Relaxed structures from a DFT study of a Ru vacancy in a stack of amorphous HfO2 between Ru(0001) electrodes

They can include metastable forms and reference structures, such as a clean host or a free molecule. Learned potentials proposed many of the starting structures, and made any amorphous part.

A periodic cell (Hf43O86Ru74), relaxed in r2SCAN:
203
Lattice="9.7515 0 0 0.3751 9.7442 0 0.8912 0.2495 27.3937" pbc="T T T"
Ru 2.985 3.44 0.022
Ru 5.764 4.13 0.009
Ru 9.067 7.36 0.021
Ru 1.927 8.104 0.01
Ru 9.45 0.304 0.075
Ru 2.303 0.939 0.085
Ru 7.575 2.238 0.067
Ru 0.397 2.792 0.126
Ru 8.31 4.775 0.079
Ru 3.842 0.45 2.049
Ru 6.433 1.094 2.028
Ru 4.575 3.054 2.027
Ru 2.7 5.04 1.996
Ru 5.306 5.681 1.992
Ru 7.937 6.318 2.043
Ru 0.813 6.956 2.03
Ru 3.455 7.602 1.997
Ru 6.072 8.253 1.989
Ru 7.203 3.693 2.14
Ru 9.852 4.327 2.139
Ru 8.67 8.898 2.059
Ru 1.578 9.555 2.08
Ru 9.113 1.777 2.17
Ru 1.876 2.432 2.196
Ru 9.429 0.225 4.217
Ru 2.346 0.871 4.203
Ru 4.972 1.531 4.185
Ru 7.56 2.16 4.207
Ru 3.071 3.539 4.177
Ru 5.651 4.174 4.164
Ru 8.331 4.81 4.199
Ru 1.228 5.456 4.196
Ru 3.831 6.098 4.187
Ru 6.456 6.723 4.188
Ru 9.076 7.418 4.208
Ru 1.954 8.003 4.208
Ru 4.563 8.694 4.186
Ru 7.183 9.328 4.194
Ru 1.883 2.415 6.217
Ru 3.822 0.432 6.341
Ru 6.437 1.087 6.347
Ru 9.081 1.756 6.324
Ru 4.573 3.068 6.308
Ru 7.168 3.696 6.281
Ru 9.829 4.332 6.302
Ru 7.949 6.29 6.332
Ru 1.547 9.551 6.325
Ru 2.695 5.008 6.358
Ru 5.322 5.658 6.378
Ru 0.806 6.957 6.363
Ru 3.446 7.595 6.35
Ru 6.039 8.245 6.363
Ru 8.667 8.901 6.375
Ru 7.513 2.209 8.342
Ru 0.498 2.825 8.287
Ru 3.075 3.419 8.314
Ru 2.317 0.889 8.388
Ru 4.963 1.605 8.359
Ru 5.687 4.121 8.367
Ru 8.33 4.687 8.354
Ru 1.188 5.459 8.434
Ru 6.5 6.752 8.431
Ru 9.045 7.355 8.402
Ru 1.943 8.078 8.372
Ru 4.52 8.691 8.438
Ru 7.106 9.4 8.43
Ru 9.422 0.2 8.467
Ru 3.821 6.071 8.499
O 1.711 2.295 10.016
O 8.764 3.535 10.314
O 7.666 7.107 10.32
O 6.483 0.289 10.507
O 1.271 5.322 10.605
O 9.237 0.233 10.791
O 3.719 5.927 10.79
Hf 2.14 7.322 10.931
Hf 8.919 5.523 10.981
Hf 2.823 3.869 11.138
Hf 5.693 6.328 11.105
Hf 4.517 0.257 11.206
Hf 9.763 2.107 11.241
Hf 8.148 8.776 11.525
O 4.105 2.212 11.573
O 7.003 4.943 11.634
O 9.937 7.397 11.657
O 3.022 9.074 11.682
O 5.855 8.195 11.86
O 1.286 3.258 12.29
O 3.554 4.287 12.944
O 9.222 4.954 12.958
O 2.281 7.041 13.135
O 8.001 7.126 13.148
O 5.372 6.105 13.192
O 4.509 0.358 13.325
O 9.199 1.827 13.296
O 7.646 9.555 13.377
Hf 4.396 2.502 13.736
O 6.261 3.129 13.715
Hf 7.243 4.826 13.726
Hf 10.054 6.706 13.754
Hf 2.852 9.326 13.781
O 2.275 1.595 13.899
Hf 6.234 7.988 13.938
Hf 0.853 3.002 14.328
Hf 3.606 5.901 14.325
O 10.468 8.811 14.373
O 1.508 5.052 14.58
O 4.278 7.987 14.623
Hf 8.431 0.654 14.805
O 8.643 3.949 15.25
O 6.778 6.212 15.192
O 4.26 4.266 15.304
O 4.39 1.648 15.69
O 9.577 6.659 15.792
O 6.462 8.713 15.884
O 2.693 9.51 15.876
O 9.899 1.61 15.957
O 7.314 1.586 16.193
O 2.612 6.801 16.169
O 1.948 3.169 16.254
Hf 1.14 8.379 16.536
O 8.877 8.982 16.465
Hf 4.671 9.507 16.471
Hf 1.349 5.16 16.664
Hf 7.632 7.115 16.754
Hf 4.045 3.203 16.968
Hf 7.971 3.411 17.045
O 5.957 3.614 17.698
O 5.344 6.55 17.679
Hf 1.012 1.971 17.812
O 3.086 4.825 17.837
Hf 7.471 0.322 17.934
O 9.941 3.971 17.928
O 7.875 5.403 17.858
O 5.507 0.708 17.98
O 1.017 6.715 18.071
O 3.889 8.815 18.154
O 1.082 9.658 18.173
O 3.027 1.842 18.259
Hf 3.367 6.845 18.367
O 8.526 1.998 18.473
O 7.506 8.149 18.508
Hf 6.033 5.235 18.994
Hf 4.337 0.802 19.653
Hf 9.607 5.538 19.693
O 4.312 6.062 20.044
O 2.449 7.598 20.037
O 8.642 9.785 20.06
O 7.36 6.177 20.235
Hf 1.041 9.038 20.207
O 1.557 4.846 20.302
O 10.417 1.599 20.418
O 8.479 3.973 20.371
O 5.55 8.768 20.407
O 9.529 7.457 20.451
O 6.157 1.464 20.626
O 5.644 4.095 20.659
Hf 7.482 8.147 20.693
Hf 8.353 2.024 20.811
O 3.21 9.751 20.79
O 3.613 2.486 20.879
Hf 3.227 4.572 21.297
Hf 4.028 7.792 21.386
Hf 7.046 5.049 21.983
Hf 2.02 1.458 22.075
Hf 5.332 2.44 22.225
O 5.893 6.857 22.188
O 1.241 9.297 22.223
O 2.95 6.257 22.418
O 7.319 3.048 22.457
O 8.895 5.682 22.502
O 8.882 1.301 22.749
O 2.011 3.457 22.701
O 7.722 8.597 22.736
O 4.743 4.248 22.935
O 3.981 1.165 22.998
O 4.078 8.352 23.371
Hf 9.438 9.123 23.574
O 6.943 5.329 24.1
O 10.369 7.415 24.105
Hf 6.167 7.461 24.135
O 1.72 1.288 24.165
Hf 2.64 6.913 24.297
Hf 7.989 2.234 24.368
O 5.986 2.361 24.423
Hf 9.122 5.796 24.445
O 9.354 3.685 24.508
Hf 1.645 3.266 24.716
Hf 3.545 0.249 24.755
Hf 5.313 4.286 24.95
O 4.584 6.294 25.041
O 1.616 5.334 25.062
O 8.455 0.43 25.184
O 7.923 7.363 25.191
O 3.559 3.424 25.324
O 5.683 9.098 25.251
O 2.625 8.594 25.4
Ru 4.7 6.318 27.28
Ru 7.417 6.986 27.286
Ru 5.491 8.979 27.329
Ru 8.145 9.65 27.324
Ru 5.862 1.836 27.351
Ru 1.989 5.636 27.353
